Relaxed point defects in PdInSb (P42/mmc)

Each is one defect in a periodic cell, named by the atoms that it adds and removes. Nearby atoms may have rearranged, and its site needn't be the most stable one. Unless it was free, the lattice is the bulk crystal's, which may come from another functional.

One interstitial H atom (HIn12Pd12Sb12), relaxed in r2SCAN with the lattice free:
37
Lattice="0.0001 -13.6984 -0.0001 4.5586 13.6984 6.6096 -4.5587 13.6983 6.6096" pbc="T T T"
In -0.073 0 1.362
In 0.027 -9.124 1.633
In 0.027 -4.575 1.633
Pd -2.216 -4.573 3.312
Pd 2.271 -4.579 3.312
Pd -2.243 0 3.312
H 0.444 0 3.312
Pd 2.178 0 3.312
Pd -2.216 4.573 3.312
Pd 2.271 4.578 3.312
Sb -2.234 -2.297 4.955
Sb 2.283 -2.304 4.976
Sb -2.234 2.297 4.955
Sb 2.283 2.303 4.976
In 0.027 4.574 4.991
Sb -2.24 6.849 4.967
Sb 2.286 6.849 4.967
In 0.027 9.124 4.991
In -0.073 0 5.261
Pd -4.536 6.849 6.591
Pd 0.022 6.849 6.642
Pd 0.033 2.321 6.682
Pd 0.033 11.377 6.682
In 0.022 4.589 8.311
Sb -2.272 6.849 8.266
Sb 2.318 6.849 8.266
In 0.022 9.109 8.312
Sb -2.276 11.395 8.257
Sb 2.324 11.401 8.279
Sb -2.276 16.002 8.257
Sb 2.324 15.995 8.279
In -0.013 13.698 8.37
In -0.013 13.698 11.473
In 0.022 18.287 11.532
In 0.022 22.807 11.532
Pd 0.033 16.02 13.161
Pd 0.033 25.075 13.161
